Relaxed structures: Fm-3m Cu(100) on I4/mmm Ca4As2O(101)

11 cells of Cu(100) on 2 of Ca4As2O(101), with [01-2] along [1-1-1]; the film is strained by +4.2% and −0.7% in the plane and −2.4% along its normal. The learned potential PET-MAD placed the film on the substrate, for up to three pairs of terminations. DFT then relaxed up to 6 Å on each side of the interface, with the rest of the substrate held and the rest of the film rigid, and the same atoms of each slab alone.

The interface (As24Ca48Cu77O12), relaxed in r2SCAN+rVV10:
161
Lattice="2.2652 8.0062 0 -9.0607 0 0 0 0 50.4" pbc="T T F"
Ca -6.802 7.585 6.729
Ca -2.271 7.585 6.729
O -6.802 0.144 6.852
O -2.272 0.144 6.852
Ca -6.803 2.124 7.928
Ca -2.272 2.124 7.928
As -6.797 5.038 8.408
As -2.266 5.038 8.408
Ca -4.532 6.9 8.818
Ca -0.002 6.9 8.818
As -4.535 1.068 9.536
As -0.005 1.068 9.536
Ca -4.529 3.943 10.383
Ca 0.001 3.943 10.383
Ca -6.796 6.446 11.083
Ca -2.265 6.446 11.083
O -4.531 6.457 11.08
O 0 6.457 11.08
Ca -6.796 0.927 11.813
Ca -2.265 0.927 11.813
As -6.796 3.751 12.646
As -2.265 3.751 12.646
Ca -4.53 5.768 13.241
Ca 0 5.768 13.241
As -6.795 7.785 13.836
As -2.265 7.785 13.836
Ca -4.53 2.603 14.669
Ca 0 2.603 14.669
Ca -6.795 5.127 15.413
O -4.53 5.127 15.413
Ca -2.265 5.127 15.413
O 0 5.127 15.413
Ca -4.53 7.651 16.158
Ca 0 7.651 16.158
As -6.795 2.47 16.991
As -2.265 2.47 16.991
Ca -4.53 4.486 17.586
Ca 0 4.486 17.586
As -6.795 6.503 18.181
As -2.265 6.503 18.181
Ca -4.53 1.321 19.014
Ca 0 1.321 19.014
Ca -6.796 3.845 19.759
O -4.53 3.845 19.759
Ca -2.265 3.845 19.759
O 0 3.845 19.759
Ca -4.53 6.369 20.503
Ca 0 6.369 20.503
As -6.796 1.188 21.336
As -2.265 1.188 21.336
Ca -4.53 3.204 21.931
Ca 0 3.204 21.931
As -6.796 5.221 22.526
As -2.265 5.221 22.526
Ca -4.53 0.039 23.359
Ca 0 0.039 23.359
Ca -6.795 2.563 24.104
O -4.53 2.563 24.104
Ca -2.265 2.563 24.104
O 0 2.563 24.104
Ca -4.53 5.088 24.848
Ca 0 5.088 24.848
As -4.53 7.912 25.682
As 0 7.912 25.682
Ca -4.53 1.923 26.277
Ca 0 1.923 26.277
As -6.796 3.937 26.827
As -2.265 3.93 26.866
Ca -6.815 6.797 27.628
Ca -2.249 6.787 27.628
Ca -6.795 1.245 28.466
Ca -2.266 1.283 28.52
O -4.525 1.407 28.533
O -0.004 1.402 28.533
Ca -4.594 3.757 29.005
Ca 0.06 3.765 29.015
As -4.533 6.629 29.732
As -0.009 6.646 29.744
Ca -4.582 0.755 30.844
Ca 0.04 0.755 30.843
As -6.823 2.706 31.115
Ca -6.79 5.536 31.245
Ca -2.277 5.503 31.191
As -2.254 2.599 31.447
Cu -1.864 0.672 33.32
Cu -7.349 1.38 33.292
Cu -0.423 2.882 33.274
Cu -6.004 3.588 33.325
Cu -3.919 2.107 33.393
Cu -2.527 4.22 33.516
Cu -4.546 5.797 33.455
Cu -1.022 6.522 33.534
Cu -6.595 7.261 33.527
Cu -3.065 7.881 33.509
Cu 0.951 5.075 33.611
Cu -0.093 1.103 35.086
Cu -5.665 1.768 35.123
Cu -7.751 3.181 35.116
Cu -4.29 3.909 35.143
Cu -6.283 5.381 35.145
Cu -3.592 0.347 35.164
Cu -2.163 2.453 35.187
Cu -0.772 4.617 35.186
Cu -2.808 6.07 35.165
Cu 0.717 6.936 35.183
Cu -4.839 7.629 35.159
Cu -1.845 0.678 36.904
Cu -7.417 1.401 36.885
Cu -3.937 2.124 36.897
Cu -0.414 2.849 36.904
Cu -6.009 3.572 36.888
Cu -2.514 4.289 36.898
Cu 1.016 5.048 36.872
Cu -4.557 5.77 36.888
Cu -1.048 6.49 36.881
Cu -6.588 7.23 36.875
Cu -3.096 7.935 36.88
Cu -3.619 0.304 38.63
Cu -0.118 1.032 38.63
Cu -5.678 1.76 38.63
Cu -2.177 2.488 38.63
Cu -7.737 3.216 38.63
Cu -4.237 3.944 38.63
Cu -0.736 4.671 38.63
Cu -6.296 5.399 38.63
Cu -2.795 6.127 38.63
Cu 0.706 6.855 38.63
Cu -4.854 7.583 38.63
Cu -1.87 0.669 40.339
Cu -7.43 1.396 40.339
Cu -3.929 2.124 40.339
Cu -0.429 2.852 40.339
Cu -5.989 3.58 40.339
Cu -2.488 4.308 40.339
Cu 1.013 5.036 40.339
Cu -4.547 5.763 40.339
Cu -1.046 6.491 40.339
Cu -6.606 7.219 40.339
Cu -3.106 7.947 40.339
Cu -3.621 0.302 42.079
Cu -0.121 1.03 42.079
Cu -5.681 1.758 42.079
Cu -2.18 2.486 42.079
Cu -7.74 3.214 42.079
Cu -4.239 3.942 42.079
Cu -0.738 4.669 42.079
Cu -6.298 5.397 42.079
Cu -2.798 6.125 42.079
Cu 0.703 6.853 42.079
Cu -4.857 7.581 42.079
Cu -1.871 0.665 43.754
Cu -7.431 1.393 43.754
Cu -3.93 2.121 43.754
Cu -0.429 2.849 43.754
Cu -5.989 3.577 43.754
Cu -2.489 4.305 43.754
Cu 1.012 5.032 43.754
Cu -4.548 5.76 43.754
Cu -1.047 6.488 43.754
Cu -6.607 7.216 43.754
Cu -3.106 7.944 43.754

The strained slab of Fm-3m Cu(100) alone (Cu77), relaxed in r2SCAN+rVV10:
77
Lattice="2.2652 8.0062 0 -9.0607 0 0 0 0 24" pbc="T T F"
Cu -1.867 0.663 6.797
Cu -7.429 1.39 6.797
Cu -3.927 2.119 6.797
Cu -0.427 2.847 6.797
Cu -5.987 3.574 6.797
Cu -2.486 4.303 6.798
Cu 1.015 5.03 6.797
Cu -4.545 5.757 6.798
Cu -1.045 6.486 6.797
Cu -6.604 7.213 6.797
Cu -3.105 7.941 6.797
Cu -3.618 0.299 8.488
Cu -0.118 1.027 8.489
Cu -5.678 1.755 8.488
Cu -2.177 2.482 8.489
Cu -7.737 3.211 8.489
Cu -4.236 3.938 8.489
Cu -0.735 4.667 8.489
Cu -6.295 5.394 8.489
Cu -2.794 6.122 8.489
Cu 0.706 6.85 8.489
Cu -4.854 7.577 8.49
Cu -1.868 0.663 10.242
Cu -7.428 1.391 10.242
Cu -3.927 2.119 10.242
Cu -0.426 2.847 10.242
Cu -5.986 3.574 10.242
Cu -2.485 4.302 10.241
Cu 1.015 5.03 10.242
Cu -4.545 5.758 10.242
Cu -1.044 6.486 10.242
Cu -6.604 7.213 10.242
Cu -3.103 7.942 10.242
Cu -3.618 0.299 12.002
Cu -0.117 1.027 12.002
Cu -5.677 1.755 12.002
Cu -2.176 2.483 12.002
Cu -7.736 3.211 12.002
Cu -4.236 3.938 12.002
Cu -0.735 4.666 12.002
Cu -6.295 5.394 12.002
Cu -2.794 6.122 12.002
Cu 0.707 6.85 12.002
Cu -4.853 7.578 12.002
Cu -1.869 0.663 13.71
Cu -7.429 1.391 13.71
Cu -3.928 2.119 13.71
Cu -0.428 2.847 13.71
Cu -5.987 3.575 13.71
Cu -2.487 4.302 13.71
Cu 1.014 5.03 13.71
Cu -4.546 5.758 13.71
Cu -1.045 6.486 13.71
Cu -6.605 7.214 13.71
Cu -3.105 7.942 13.71
Cu -3.62 0.297 15.45
Cu -0.119 1.025 15.45
Cu -5.68 1.753 15.45
Cu -2.179 2.481 15.45
Cu -7.739 3.208 15.45
Cu -4.238 3.936 15.45
Cu -0.737 4.664 15.45
Cu -6.297 5.392 15.45
Cu -2.797 6.12 15.45
Cu 0.704 6.848 15.45
Cu -4.856 7.575 15.45
Cu -1.87 0.66 17.125
Cu -7.43 1.388 17.125
Cu -3.929 2.116 17.125
Cu -0.428 2.844 17.125
Cu -5.988 3.571 17.125
Cu -2.488 4.299 17.125
Cu 1.013 5.027 17.125
Cu -4.547 5.755 17.125
Cu -1.046 6.483 17.125
Cu -6.606 7.211 17.125
Cu -3.105 7.939 17.125

The interface (As24Ca48Cu77O12), relaxed in r2SCAN+rVV10:
161
Lattice="2.2652 8.0062 0 -9.0607 0 0 0 0 50.4" pbc="T T F"
Ca -6.81 2.247 6.717
Ca -2.28 2.247 6.717
As -6.794 4.89 7.267
As -2.263 4.89 7.267
Ca -4.53 6.726 7.388
Ca 0 6.726 7.388
As -4.542 0.967 8.059
As -0.011 0.967 8.059
Ca -4.531 3.835 9.14
Ca -0.001 3.835 9.14
Ca -6.796 6.386 9.731
Ca -2.265 6.386 9.731
O -4.531 6.451 9.703
O -0.001 6.451 9.703
Ca -6.795 0.828 10.444
Ca -2.265 0.828 10.444
As -6.796 3.701 11.359
As -2.266 3.701 11.359
Ca -4.53 5.768 11.895
Ca 0 5.768 11.895
As -6.795 7.785 12.49
As -2.265 7.785 12.49
Ca -4.53 2.603 13.323
Ca 0 2.603 13.323
Ca -6.795 5.127 14.068
O -4.53 5.127 14.068
Ca -2.265 5.127 14.068
O 0 5.127 14.068
Ca -4.53 7.651 14.812
Ca 0 7.651 14.812
As -6.795 2.47 15.646
As -2.265 2.47 15.646
Ca -4.53 4.486 16.24
Ca 0 4.486 16.24
As -6.795 6.503 16.835
As -2.265 6.503 16.835
Ca -4.53 1.321 17.668
Ca 0 1.321 17.668
Ca -6.796 3.845 18.413
O -4.53 3.845 18.413
Ca -2.265 3.845 18.413
O 0 3.845 18.413
Ca -4.53 6.369 19.158
Ca 0 6.369 19.158
As -6.796 1.188 19.991
As -2.265 1.188 19.991
Ca -4.53 3.204 20.586
Ca 0 3.204 20.586
As -6.796 5.221 21.18
As -2.265 5.221 21.18
Ca -4.53 0.039 22.014
Ca 0 0.039 22.014
Ca -6.795 2.563 22.758
O -4.53 2.563 22.758
Ca -2.265 2.563 22.758
O 0 2.563 22.758
Ca -4.53 5.088 23.503
Ca 0 5.088 23.503
As -4.53 7.912 24.336
As 0 7.912 24.336
Ca -4.53 1.923 24.931
Ca 0 1.923 24.931
As -6.795 3.939 25.526
As -2.265 3.939 25.526
Ca -6.795 6.764 26.359
Ca -2.265 6.764 26.359
O -4.531 1.221 27.077
O -0.002 1.208 27.076
Ca -6.796 1.25 27.08
Ca -2.267 1.25 27.078
Ca -4.52 3.803 27.793
Ca -0.009 3.806 27.807
As -4.521 6.613 28.642
As -0.009 6.622 28.664
Ca -4.524 0.805 29.315
Ca -0.013 0.777 29.306
As -6.807 2.679 29.712
As -2.265 2.699 29.718
Ca -6.78 5.484 30.453
Ca -2.265 5.525 30.505
Ca -6.814 0.091 31.239
Ca -2.258 0.107 31.292
O -6.774 7.598 31.289
O -2.282 7.689 31.325
Cu -6.474 7.274 33.247
Cu -4.856 0.068 33.275
Cu -3.531 2.337 33.41
Cu -5.665 3.74 33.365
Cu -4.237 5.824 33.414
Cu -7.089 1.686 33.504
Cu -0.145 2.989 33.455
Cu -2.155 4.448 33.481
Cu 1.288 5.078 33.472
Cu -0.676 6.512 33.59
Cu -1.548 0.871 33.742
Cu -4.522 7.728 34.977
Cu -5.311 1.886 35.098
Cu -5.977 5.565 35.106
Cu -3.345 0.416 35.196
Cu 0.277 1.179 35.188
Cu -1.866 2.678 35.243
Cu -7.388 3.377 35.2
Cu -3.942 4.072 35.155
Cu -0.416 4.762 35.234
Cu -2.515 6.263 35.16
Cu 1.063 6.969 35.209
Cu -5.082 0.061 36.892
Cu -1.538 0.801 36.906
Cu -7.066 1.531 36.904
Cu -3.623 2.249 36.925
Cu -0.087 2.977 36.94
Cu -5.652 3.723 36.903
Cu -2.188 4.461 36.931
Cu 1.361 5.18 36.928
Cu -4.24 5.909 36.892
Cu -0.729 6.623 36.913
Cu -6.236 7.37 36.89
Cu -3.292 0.441 38.664
Cu 0.209 1.169 38.664
Cu -5.351 1.897 38.664
Cu -1.85 2.625 38.664
Cu -7.41 3.353 38.664
Cu -3.91 4.081 38.664
Cu -0.409 4.809 38.664
Cu -5.969 5.536 38.664
Cu -2.468 6.264 38.664
Cu 1.032 6.992 38.664
Cu -4.527 7.72 38.664
Cu -5.044 0.078 40.372
Cu -1.543 0.806 40.372
Cu -7.103 1.533 40.372
Cu -3.602 2.261 40.372
Cu -0.102 2.989 40.372
Cu -5.662 3.717 40.372
Cu -2.161 4.445 40.372
Cu 1.34 5.173 40.372
Cu -4.22 5.9 40.372
Cu -0.719 6.628 40.372
Cu -6.279 7.356 40.372
Cu -3.294 0.439 42.112
Cu 0.206 1.167 42.112
Cu -5.354 1.895 42.112
Cu -1.853 2.623 42.112
Cu -7.413 3.351 42.112
Cu -3.912 4.078 42.112
Cu -0.412 4.806 42.112
Cu -5.971 5.534 42.112
Cu -2.471 6.262 42.112
Cu 1.03 6.99 42.112
Cu -4.53 7.718 42.112
Cu -5.045 0.075 43.787
Cu -1.544 0.802 43.787
Cu -7.104 1.53 43.787
Cu -3.603 2.258 43.787
Cu -0.103 2.986 43.787
Cu -5.663 3.714 43.787
Cu -2.162 4.442 43.787
Cu 1.339 5.169 43.787
Cu -4.221 5.897 43.787
Cu -0.72 6.625 43.787
Cu -6.28 7.353 43.787
